Relaxed structures: amorphous SiO2/HfO2 with an oxide layer of 50% B and 50% Te

Each slab has the added oxide between SiO2 below and HfO2 above. Learned potentials melted, quenched and relaxed it. DFT then relaxed only its middle, for up to 12 steps.

A slab (B4Hf24O110Si24Te4), relaxed in r2SCAN:
166
Lattice="10.5 0 0 0 10.5 0 0 0 30" pbc="T T F"
O 4.485 0.013 5.154
O 4.401 7.62 5.216
O 4.502 2.638 5.7
O 2.312 8.982 5.794
Si 3.951 9.093 5.752
O 3.802 5.15 5.896
Si 5.057 1.201 6.151
O 6.688 1.162 6.316
O 2.048 3.235 6.528
Si 3.596 3.694 6.544
Si 4.222 6.594 6.497
O 0.42 6.954 6.93
Si 1.615 8.083 7.003
O 8.996 0.065 7.202
O 10.227 4.294 7.153
O 5.656 6.439 7.239
O 4.698 9.013 7.216
O 8.428 6.353 7.429
O 2.917 7.122 7.412
Si 7.608 0.792 7.632
Si 0.862 3.185 7.628
O 4.47 0.941 7.668
Si 9.959 5.845 7.669
O 0.477 1.61 7.811
O 0.916 9.347 7.804
Si 10.395 0.1 8.065
O 4.059 3.789 8.092
Si 6.963 6.134 8.131
O 6.933 4.547 8.422
Si 5.059 10.08 8.364
O 8.03 2.126 8.503
O 6.671 10.283 8.53
O 1.39 3.783 9.055
Si 7.16 3.233 9.276
O 10.188 5.748 9.282
O 7.014 7.142 9.407
O 5.763 2.525 9.627
Si 4.275 3.183 9.567
O 10.084 10.377 9.664
O 4.478 9.556 9.756
O 3.261 1.987 10.022
Si 0.67 4.777 10.155
O 7.917 3.818 10.534
O 1.189 8.402 10.599
O 4.26 4.33 10.741
Si 7.596 7.843 10.75
O 1.755 5.767 10.838
O 9.209 8.067 10.818
Si 10.327 9.255 10.822
O 7.111 9.37 10.939
O 10.34 3.903 11.284
Si 4.109 9.241 11.306
Si 1.948 7.25 11.466
O 3.5 7.752 11.473
Si 3.211 1.513 11.578
O 3.077 10.416 11.709
Si 8.791 3.848 11.855
O 6.973 7.019 11.98
B 6.577 9.873 12.086
O 1.835 1.983 12.287
O 4.498 2.267 12.28
Si 4.615 3.938 12.297
O 10.476 10.073 12.254
O 5.297 9.516 12.376
O 8.17 2.62 12.722
O 6.004 4.636 12.721
O 8.583 5.172 12.729
O 7.327 0.177 12.87
O 1.352 7.226 12.966
Te 0.255 1.303 13.12
Si 7.104 5.827 13.067
O 3.468 4.345 13.363
Si 7.585 1.488 13.769
B 3.019 3.545 14.391
O 8.922 1.281 14.646
O 6.249 1.842 14.59
O 7.126 6.324 14.563
O 0.981 0.676 14.704
O 1.741 3.326 14.72
Te 0.768 7.163 14.771
O 3.927 2.822 15.232
O 1.825 8.605 15.242
O 2.248 6.063 15.353
O 4.036 0.352 15.71
Si 5.044 1.668 15.681
O 9.64 8.682 15.775
Te 7.853 4.846 16.094
Hf 9.734 0.172 16.19
Hf 2.055 1.917 16.272
O 4.574 7.745 16.287
O 7.734 10.196 16.287
B 2.037 5.585 16.623
Te 7.854 8.335 16.63
Hf 3.286 9.116 16.565
O 8.904 6.287 16.76
O 6.225 5.313 16.894
O 1.307 0.132 17.022
O 0.545 2.818 17.138
O 5.563 1.968 17.154
O 3.088 4.972 17.293
O 0.856 5.608 17.255
O 8.188 3.602 17.497
Hf 4.719 6.26 17.711
O 2.971 2.266 18.022
O 9.402 0.723 18.101
O 3.156 7.593 18.337
O 8.653 8.536 18.344
O 0.858 8.206 18.431
O 3.611 10.166 18.364
Hf 1.633 3.937 18.622
O 5.758 7.724 18.741
Hf 9.306 2.68 18.79
Hf 10.034 6.566 18.806
Hf 4.881 1.29 18.909
O 6.421 10.492 18.916
Hf 1.317 0.099 19.117
B 1.925 7.615 19.181
O 8.2 5.989 19.299
O 10.293 4.457 19.352
O 0.671 2.082 19.625
O 1.595 6.261 19.693
O 5.072 5.354 19.763
Hf 4.391 8.792 19.786
Hf 8.171 10.177 19.816
O 8.08 1.888 20.142
Hf 6.719 6.658 20.246
O 2.568 3.742 20.348
O 2.292 8.593 20.263
O 10.315 10.023 20.299
O 5.305 2.539 20.473
O 2.525 0.733 20.638
O 4.914 10.405 20.808
O 7.696 8.424 20.871
O 10.249 7.329 20.955
O 4.876 7.623 21.35
Hf 4.268 4.234 21.35
Hf 1.511 2.342 21.574
Hf 1.08 5.899 21.837
Hf 6.834 2.235 21.887
Hf 0.924 9.265 21.921
O 7.623 0.255 22.027
O 7.473 6.023 21.982
O 3.078 5.625 22.172
Hf 3.982 0.534 22.407
O 0.63 0.791 22.549
O 0.672 3.959 22.453
Hf 8.844 7.577 22.488
O 3.229 2.462 22.579
O 8.651 2.666 22.745
O 5.863 4.086 22.681
O 2.696 9.589 22.71
O 1.61 7.5 22.958
Hf 3.701 7.658 22.962
O 9.786 9.257 23.105
O 5.698 1.277 23.231
O 9.907 5.999 23.194
Hf 6.737 9.842 23.644
Hf 9.42 0.915 23.665
Hf 6.505 5.799 23.704
O 4.818 9.391 23.662
O 7.303 7.87 23.814
Hf 9.544 4.042 23.879
O 4.751 6.531 24.206
O 7.89 4.801 24.678
O 7.978 0.223 24.834
O 10.142 2.386 24.784

A slab (B4Hf24O110Si24Te4), relaxed in r2SCAN:
166
Lattice="10.5 0 0 0 10.5 0 0 0 29" pbc="T T F"
O 0.985 2.749 5.045
O 1.237 5.369 5.172
O 4.037 5.784 5.243
O 2.121 0.061 5.419
O 10.129 0.573 5.42
O 2.299 7.861 5.397
O 9.185 4.072 5.628
Si 0.334 4.105 5.742
O 6.572 4.59 5.731
Si 2.515 6.272 5.72
O 8.583 8.67 5.725
Si 1.067 1.28 5.755
O 7.373 2.01 5.807
O 6.233 7.219 5.791
Si 5.492 5.781 6.057
Si 7.741 3.559 6.259
Si 1.964 9.177 6.294
Si 9.562 9.841 6.333
O 6.373 9.893 6.264
Si 7.108 8.425 6.423
Si 7.122 0.737 6.822
O 0.416 9.106 6.844
O 8.574 0.166 7.349
O 1.441 1.63 7.323
O 0.587 4.054 7.343
O 2.531 6.176 7.338
O 5.068 5.57 7.617
O 2.905 9.26 7.62
O 7.752 3.458 7.914
O 3.155 3.699 7.888
O 7.347 8.009 7.983
O 6.284 1.317 8.079
Si 1.657 3.068 8.06
Si 3.575 5.255 8.172
Si 6.839 2.595 8.942
O 1.125 8.155 9.187
Si 2.478 9.048 9.158
O 5.439 3.186 9.518
O 1.357 3.033 9.631
Si 7.508 7.807 9.58
O 3.555 5.587 9.752
O 9.028 8.255 9.837
O 3.599 8.202 9.947
O 2.26 10.45 9.956
O 7.827 2.372 10.224
O 7.176 6.319 10.23
Si 0.023 8.072 10.361
O 6.53 8.779 10.429
Si 3.643 6.842 10.803
O 0.074 6.566 10.957
Si 5.024 3.153 11.086
Si 1.798 2.989 11.178
O 3.435 2.978 11.343
O 0.417 9.318 11.348
Si 1.562 10.493 11.441
O 7.775 0.15 11.529
Si 6.315 5.961 11.584
O 5.016 6.918 11.637
O 1.16 1.574 11.731
Si 7.479 1.706 11.672
O 5.666 4.498 11.682
O 5.881 2.009 11.87
O 2.486 6.61 11.889
Si 6.797 9.435 11.887
O 1.194 4.287 11.963
Si 1.021 5.926 12.114
O 5.443 9.877 12.624
O 2.666 10.161 12.552
O 8.42 2.118 12.947
O 7.652 8.535 12.931
O 7.128 6.089 12.976
O 0.411 6.426 13.499
O 10.252 10.102 13.65
B 2.848 9.569 13.778
B 5.152 10.399 13.871
Si 7.313 7.353 13.995
Te 9.617 1.21 14.246
O 1.973 8.726 14.315
O 5.939 0.764 14.537
O 3.993 9.928 14.472
Hf 0.142 8.079 14.648
O 5.923 7.68 14.8
Te 5.134 4.121 15.008
O 8.531 7.21 15.048
O 8.469 0.082 15.387
O 6.57 5.093 15.57
O 3.818 5.393 15.668
O 8.022 2.574 15.985
Te 1.897 5.058 16.138
O 0.873 7.033 16.098
O 9.412 4.478 16.246
O 5.122 2.824 16.344
Hf 6.696 1.106 16.374
B 9.219 3.127 16.4
Te 5.111 8.122 16.505
O 10.147 9.223 16.497
B 9.153 10.126 16.609
O 10.238 2.306 16.788
Hf 8.08 5.844 16.797
O 6.184 9.576 16.795
O 2.363 3.405 16.936
O 6.176 6.967 17.607
O 8.603 0.225 17.673
O 2.128 5.947 17.811
O 9.401 6.787 17.997
O 5.756 1.315 18.104
Hf 0.771 7.823 18.067
O 2.456 8.77 18.089
O 2.57 1.152 18.187
Hf 4.093 2.58 18.435
Hf 0.914 2.531 18.477
O 7.599 4.902 18.481
O 4.656 4.488 18.917
O 10.225 3.96 19.102
O 0.307 9.288 19.403
O 2.409 3.511 19.468
Hf 5.993 5.889 19.509
Hf 2.39 10.18 19.522
Hf 2.7 5.418 19.707
Hf 9.365 5.59 19.658
O 7.502 9.337 19.748
Hf 9.084 10.446 19.748
Hf 5.944 0.098 19.762
O 4.268 9.582 19.762
O 0.568 1.296 20.003
O 0.803 6.547 19.952
O 4.215 6.701 20.134
O 7.723 1.399 20.189
O 4.377 1.703 20.184
O 7.693 6.644 20.258
O 2.444 0.256 21.793
O 5.953 0.259 21.791
O 9.455 0.259 21.787
O 2.442 5.508 21.795
O 5.952 5.513 21.791
O 9.449 5.512 21.797
O 2.447 2.78 21.993
O 5.95 2.784 21.983
O 9.448 2.786 21.985
O 2.457 8.033 21.99
O 5.957 8.036 21.982
O 9.46 8.034 21.99
Hf 0.696 1.666 22.276
Hf 4.2 1.668 22.279
Hf 7.701 1.668 22.272
Hf 0.706 6.916 22.283
Hf 4.206 6.919 22.277
Hf 7.706 6.919 22.277
Hf 2.448 4.251 23.378
Hf 5.951 4.253 23.372
Hf 9.448 4.252 23.378
Hf 2.458 9.502 23.379
Hf 5.959 9.501 23.373
Hf 9.459 9.504 23.374
O 0.701 0.29 23.748
O 4.203 0.293 23.747
O 7.71 0.293 23.742
O 4.199 5.543 23.744
O 0.694 3.099 23.805
O 4.202 3.103 23.803
O 7.698 3.102 23.801
O 0.7 5.541 23.755
O 7.697 5.545 23.75
O 0.711 8.349 23.811
O 4.212 8.351 23.805
O 7.706 8.352 23.803

A slab (B4Hf24O110Si24Te4), relaxed in r2SCAN:
166
Lattice="10.5 0 0 0 10.5 0 0 0 29" pbc="T T F"
O 5.09 1.649 5.134
O 2.459 2.173 5.149
O 3.092 10.142 5.116
O 7.808 2.2 5.399
O 2.63 7.328 5.423
Si 3.602 1.123 5.619
O 10.441 2.784 5.714
O 6.095 4.151 5.66
O 2.141 4.635 5.807
O 9.418 0.23 5.877
Si 6.279 2.517 5.851
O 0.182 6.115 5.869
Si 1.507 3.139 6.046
Si 3.26 8.761 5.966
Si 9.194 1.832 6.175
Si 1.749 6.162 6.199
O 4.846 8.746 6.19
O 8.343 5.433 6.306
O 9.32 8.074 6.434
O 6.265 6.781 6.606
Si 6.777 5.261 6.651
O 7.219 9.412 6.729
Si 9.443 6.507 6.805
Si 8.832 9.543 6.83
Si 6.088 8.315 7.096
O 3.617 1.126 7.25
O 6.202 2.205 7.449
O 2.619 8.9 7.444
O 1.699 2.822 7.641
O 8.988 1.961 7.8
O 1.749 6.509 7.807
O 6.53 4.688 8.15
Si 3.077 2.262 8.277
O 9.324 9.931 8.328
O 4.138 3.494 8.377
O 9.465 6.393 8.437
Si 5.746 3.326 8.527
Si 2.61 7.685 8.519
O 5.972 8.357 8.729
O 3.969 6.852 8.832
Si 9.217 0.885 9.031
O 2.92 1.651 9.729
Si 5.136 7.443 9.797
O 2.142 8.432 9.888
O 7.936 0.85 10.031
O 0.02 1.093 9.963
O 6.094 2.899 10.019
Si 9.438 6.314 10.027
O 5.96 6.257 10.467
O 8.345 5.269 10.618
O 0.404 5.863 10.572
O 9.059 7.79 10.584
O 4.429 8.213 11.04
Te 1.312 4.31 11.219
Si 3.133 1.488 11.316
O 10.315 3.223 11.272
Si 2.948 8.862 11.253
Si 7.046 5.665 11.506
O 3.344 10.419 11.548
Si 7.861 0.685 11.644
Si 0.16 1.463 11.577
Si 5.851 2.865 11.607
O 4.273 2.514 11.863
O 1.752 2.047 11.974
O 7.718 9.6 12.014
Si 8.505 8.178 12.065
O 6.618 1.568 12.21
O 6.379 4.317 12.162
O 0.6 10.448 12.204
O 9.159 1.377 12.309
O 7.521 6.911 12.493
O 2.019 8.338 12.48
O 1.403 4.962 12.988
O 9.802 8.29 13.035
Si 0.713 9.135 13.101
O 9.685 4.466 13.762
B 0.339 5.237 13.86
O 0.468 6.255 14.696
O 1.002 9.376 14.703
O 0.302 1.992 14.823
Te 9.008 3.032 14.811
O 7.264 4.027 15.081
O 7.5 9.486 15.229
Hf 1.109 0.62 15.896
O 5.035 3.736 15.865
Te 6.578 0.646 16.026
B 6.306 4.234 16.035
O 3.071 7.375 15.979
Hf 1.077 7.486 16.132
Te 7.89 7.878 16.124
O 3.005 1.06 16.292
O 9.573 3.752 16.448
O 5.217 9.948 16.522
O 9.646 8.274 16.553
O 8.194 0.802 17.067
B 3.709 6.994 17.107
Hf 3.833 2.892 17.184
O 6.614 4.933 17.197
O 5.817 1.753 17.524
O 3.695 5.691 17.52
O 0.875 6.132 17.53
O 1.695 9.118 17.512
O 1.938 3.439 17.57
O 0.456 1.086 17.651
O 7.139 8.284 17.797
Hf 3.614 10.031 17.799
Hf 0.108 4.344 17.948
O 4.264 8 17.938
O 3.561 1.475 18.714
O 8.878 5.307 18.769
Hf 8.958 1.15 18.916
O 4.845 3.687 19.009
Hf 6.653 4.85 19.148
O 10.182 2.799 19.291
B 8.86 6.545 19.342
Hf 5.864 8.179 19.34
Hf 1.495 1.716 19.372
Hf 3.351 5.285 19.423
O 4.982 10.017 19.358
Hf 5.646 1.532 19.542
O 9.844 7.412 19.454
Hf 0.864 8.677 19.453
O 5.142 6.304 19.64
O 10.136 10.294 19.647
O 7.37 0.261 19.805
O 7.313 3.025 19.772
O 7.566 6.798 19.89
O 2.301 6.937 19.908
O 2.229 10.254 19.862
O 2.335 3.501 20.001
O 0.985 1.596 21.549
O 0.98 5.092 21.55
O 6.234 1.591 21.561
O 6.23 5.086 21.563
O 0.982 8.594 21.551
O 6.231 8.582 21.563
O 3.514 1.591 21.745
O 3.51 5.095 21.747
O 3.512 8.593 21.747
O 8.762 1.589 21.755
O 8.757 5.086 21.763
O 8.76 8.588 21.758
Hf 2.396 3.342 22.029
Hf 7.646 3.336 22.05
Hf 2.395 6.843 22.031
Hf 7.645 6.837 22.049
Hf 2.397 10.343 22.031
Hf 7.649 10.338 22.045
Hf 4.98 1.589 23.142
Hf 10.238 1.59 23.14
Hf 4.979 5.09 23.143
Hf 10.237 5.087 23.142
Hf 4.979 8.589 23.143
Hf 10.236 8.589 23.141
O 1.033 3.342 23.507
O 6.276 3.337 23.522
O 1.032 6.84 23.508
O 6.276 6.835 23.522
O 1.031 10.345 23.506
O 6.275 10.339 23.512
O 3.833 3.342 23.558
O 9.09 3.336 23.575
O 3.833 6.844 23.563
O 9.091 6.84 23.571
O 3.832 10.341 23.566
O 9.089 10.341 23.571

A slab (B4Hf24O110Si24Te4), relaxed in r2SCAN:
166
Lattice="10.5 0 0 0 10.5 0 0 0 29" pbc="T T F"
O 4.387 8.602 5.044
O 2.157 7.042 5.184
O 7.006 9.18 5.209
O 1.742 9.541 5.262
O 4.971 0.527 5.454
O 9.665 8.575 5.471
Si 2.89 8.423 5.619
Si 5.517 9.542 5.76
O 5.868 2.868 5.898
O 2.182 4.626 5.923
O 10.315 5.756 5.863
O 10.125 0.453 5.991
O 7.888 6.806 5.967
Si 8.16 8.385 6.042
O 8.047 4.34 6.068
Si 0.329 9.527 6.081
O 3.144 2.26 6.207
Si 1.388 6 6.161
Si 4.702 1.822 6.365
O 0.4 2.81 6.382
Si 8.85 5.644 6.532
Si 1.938 3.24 6.686
Si 7.188 3.207 6.79
O 8.286 2.009 6.946
Si 9.874 1.693 6.963
O 3.113 8.473 7.236
O 5.635 9.435 7.374
O 8.072 8.752 7.637
O 0.643 9.047 7.619
O 1.496 6.551 7.692
O 4.987 1.571 7.958
O 8.966 5.626 8.156
Si 1.843 8.073 8.16
O 1.97 3.516 8.271
O 6.578 3.609 8.26
O 10.328 1.296 8.448
Si 6.776 9.222 8.501
Si 5.515 2.666 9.065
O 7.363 10.464 9.384
O 5.982 8.288 9.554
Si 2.568 3.084 9.706
O 4.164 3.324 9.664
O 2.2 8.269 9.68
Si 8.901 5.717 9.76
Si 0.402 1.232 9.964
O 2.002 1.564 9.951
O 10.425 5.484 10.31
O 6.28 2.084 10.365
O 7.923 4.552 10.368
O 8.276 7.065 10.354
O 0.166 10.305 10.713
Si 6.908 0.665 10.786
O 10.117 2.283 10.922
O 1.97 3.949 10.91
Si 2.663 7.846 11.15
Si 5.68 8.62 11.105
Si 1.081 5.194 11.378
O 5.703 10.235 11.367
O 2.155 6.392 11.527
O 4.218 8.025 11.461
O 8.14 0.856 11.84
O 9.876 8.008 11.774
Si 7.559 4.545 11.945
Si 8.305 7.425 12.047
Si 0.291 9.291 11.951
O 6.785 8.042 12.082
O 1.877 8.909 12.099
Si 9.217 2.045 12.26
O 5.973 4.348 12.276
O 8.39 3.36 12.621
O 8.194 5.876 12.629
O 0.434 4.917 12.851
B 5.392 3.41 13.105
O 4.071 3.402 13.432
O 0.015 9.789 13.491
O 10.132 1.862 13.586
O 6.21 2.489 13.756
O 8.429 8.048 13.771
B 0.001 5.537 13.959
O 3.171 0.566 14.198
O 0.355 6.83 14.265
Te 3.153 9.205 14.361
Te 9.931 8.468 14.76
Hf 3.203 2.445 14.935
O 9.711 4.779 14.879
O 1.707 3.695 15.024
Hf 0.031 2.67 15.359
O 7.383 4.62 15.381
B 8.538 5.296 15.529
O 1.702 8.859 15.466
Hf 6.791 2.769 15.574
O 4.499 9.056 15.793
O 8.55 1.903 15.996
O 1.453 1.535 16.161
O 4.857 2.295 16.18
O 8.675 6.351 16.367
O 4.475 6.885 16.832
B 4.164 8.264 16.852
O 10.26 3.014 17.712
O 6.961 3.16 17.8
O 4.141 4.217 17.826
O 6.882 8.509 17.843
O 10.109 0.343 17.89
O 6.643 0.696 17.914
O 3.362 8.746 17.867
O 10.086 7.989 18.029
Hf 8.458 1.579 18.098
Te 1.397 7.256 18.055
O 3.251 1.094 18.225
Hf 1.291 1.512 18.203
Hf 8.153 7.075 18.174
Hf 5.034 2.006 18.274
Te 4.409 5.898 18.509
O 6.322 5.901 18.623
O 1.141 5.505 18.769
O 8.739 5.385 19.276
Hf 10.376 4.097 19.456
Hf 7.045 4.157 19.544
Hf 6.62 9.64 19.466
Hf 10.075 9.579 19.522
O 1.408 0.032 19.646
Hf 3.4 9.844 19.571
O 8.425 0.214 19.714
O 5.055 0.437 19.777
O 1.341 2.789 19.843
O 1.557 8.048 19.772
O 8.631 2.851 19.878
O 5.337 3.103 19.936
O 8.484 8.157 19.96
O 4.99 8.363 19.979
O 3.304 4.114 21.606
O 6.806 4.11 21.605
O 10.304 4.113 21.604
O 3.311 9.359 21.601
O 6.806 9.362 21.603
O 10.312 9.364 21.6
O 3.307 1.585 21.791
O 6.803 1.585 21.796
O 10.305 1.587 21.798
O 3.305 6.834 21.802
O 6.809 6.832 21.793
O 10.301 6.836 21.799
Hf 1.556 2.703 22.084
Hf 5.054 2.704 22.086
Hf 8.553 2.702 22.087
Hf 1.554 7.95 22.084
Hf 5.058 7.95 22.085
Hf 8.555 7.952 22.084
Hf 3.308 0.115 23.183
Hf 6.804 0.117 23.187
Hf 10.306 0.115 23.185
Hf 3.302 5.364 23.191
Hf 6.805 5.366 23.188
Hf 10.3 5.365 23.19
O 1.559 1.261 23.608
O 5.053 1.265 23.614
O 8.553 1.265 23.613
O 1.552 4.069 23.56
O 5.052 4.072 23.561
O 8.553 4.072 23.56
O 1.549 6.511 23.614
O 5.058 6.513 23.612
O 8.551 6.517 23.619
O 1.559 9.319 23.555
O 5.059 9.322 23.558
O 8.559 9.325 23.552

A slab (B4Hf24O110Si24Te4), relaxed in r2SCAN:
166
Lattice="10.5 0 0 0 10.5 0 0 0 29" pbc="T T F"
O 1.002 2.716 5.136
O 2.104 0.169 5.198
O 2.278 7.878 5.157
O 9.487 4.816 5.253
O 1.642 5.239 5.264
O 3.65 2.209 5.401
O 10.461 9.365 5.46
Si 0.465 4.179 5.678
Si 1.547 9.244 5.739
Si 2.14 1.703 5.75
O 4.192 6.049 5.843
O 9.032 7.354 5.843
O 7.857 9.764 5.806
O 6.905 5.936 5.901
Si 2.596 6.413 5.862
O 5.622 3.816 6
Si 8.516 5.862 6.114
O 6.033 1.217 6.172
Si 4.952 2.414 6.348
Si 9.152 8.893 6.272
Si 5.515 5.344 6.515
Si 6.982 0.121 6.875
O 0.287 3.91 7.268
O 1.738 9.137 7.343
O 2.01 1.713 7.386
O 2.138 6.531 7.417
O 8.753 5.523 7.678
O 6.092 9.52 7.705
O 8.085 0.843 7.858
O 4.447 2.524 7.899
O 9.304 9.105 7.907
O 5.449 5.414 8.151
Si 2.284 7.912 8.24
O 3.814 0.083 8.266
Si 3.244 1.565 8.429
Si 9.769 4.477 8.368
O 3.886 8.082 8.488
Si 4.805 9.402 8.675
Si 8.896 10.328 8.859
O 8.821 3.344 9.164
O 1.24 7.832 9.42
O 0.068 5.256 9.544
O 10.099 0.463 9.738
Si 5.878 5.551 9.743
O 7.866 9.713 9.927
O 2.833 1.745 9.953
O 6.489 4.121 10.139
O 6.851 1.579 10.206
O 6.918 6.744 10.237
O 5.303 9.756 10.176
Si 7.643 3.019 10.273
Si 6.656 0.018 10.648
O 4.594 5.812 10.707
Si 1.406 7.991 10.991
Si 10.313 5.551 11.114
B 7.885 6.835 11.224
Si 0.084 0.218 11.283
O 2.939 7.731 11.319
O 8.718 5.724 11.385
O 1.095 9.478 11.406
Si 2.631 1.558 11.561
O 0.418 6.945 11.669
O 0.996 1.44 11.781
O 8.296 3.023 11.775
O 0.592 4.4 11.922
Si 3.877 6.571 11.948
O 8.086 7.915 12.044
O 2.986 3.037 12.115
O 6.824 10.243 12.219
O 3.489 0.395 12.264
O 9.373 10.35 12.267
Si 2.006 4.164 12.714
O 2.906 5.517 12.718
Si 8.12 9.406 12.714
O 4.754 7.459 12.988
Te 8.379 3.431 13.648
Te 3.836 9.272 13.588
O 6.873 4.613 13.952
O 1.498 3.592 14.125
O 7.699 1.872 14.251
O 8.258 9.287 14.336
O 5.276 9.958 14.314
Te 5.262 4.715 15.129
B 1.443 4.098 15.402
O 2.176 5.225 15.636
Te 8.431 0.066 15.771
O 3.39 8.07 16.005
O 5.706 3.296 16.242
O 0.671 3.417 16.287
O 5.629 6.051 16.319
O 10.453 7.117 16.484
O 9.911 9.433 16.652
O 7.015 9.852 16.651
B 4.191 8.851 16.804
Hf 1.915 6.755 16.887
B 9.591 8.029 16.936
O 4.21 10.197 16.872
O 8.523 7.879 17.751
O 5.092 8.334 17.852
O 7.249 1.517 18.035
O 1.947 1.347 18.124
O 9.921 1.404 18.078
O 1.735 8.558 18.119
O 1.452 5.014 18.241
O 7.245 4.979 18.199
O 3.422 6.558 18.166
Hf 0.756 3.083 18.25
Hf 6.136 3.242 18.259
Hf 5.728 10.454 18.258
Hf 0.666 10.246 18.378
Hf 5.577 6.388 18.498
O 4.787 1.77 18.713
O 4.703 4.506 18.87
O 9.668 3.411 19.502
Hf 8.499 1.381 19.584
Hf 3.158 1.248 19.737
Hf 2.909 5.174 19.676
Hf 3.177 8.243 19.676
Hf 8.536 8.247 19.729
O 4.282 10.02 19.737
O 9.636 9.983 19.664
Hf 8.517 5.04 19.759
O 9.63 6.64 19.912
O 7.092 10.17 19.942
O 2.097 3.161 20.027
O 7.031 6.792 20.036
O 7.14 3.125 20.131
O 4.482 6.777 20.213
O 1.764 10.226 20.153
O 1.832 6.786 20.273
O 8.213 1.449 21.791
O 2.966 1.453 21.803
O 2.969 4.95 21.809
O 8.216 4.956 21.793
O 2.966 8.446 21.802
O 8.214 8.447 21.797
O 5.686 1.441 21.991
O 0.441 1.451 21.992
O 0.442 4.948 21.997
O 5.691 4.944 22
O 0.441 8.449 21.991
O 5.689 8.442 21.997
Hf 1.559 3.2 22.291
Hf 6.802 3.193 22.275
Hf 1.56 6.699 22.288
Hf 6.808 6.694 22.285
Hf 1.557 10.198 22.282
Hf 6.803 10.194 22.28
Hf 4.222 1.441 23.388
Hf 9.469 1.448 23.376
Hf 4.225 4.941 23.393
Hf 9.469 4.948 23.38
Hf 4.222 8.44 23.388
Hf 9.472 8.448 23.379
O 8.177 3.2 23.742
O 8.178 10.204 23.749
O 0.117 3.197 23.812
O 2.93 3.193 23.766
O 5.373 3.188 23.81
O 0.119 6.7 23.806
O 2.93 6.7 23.765
O 5.373 6.69 23.815
O 8.179 6.699 23.759
O 0.119 10.198 23.805
O 2.93 10.198 23.754
O 5.373 10.191 23.813
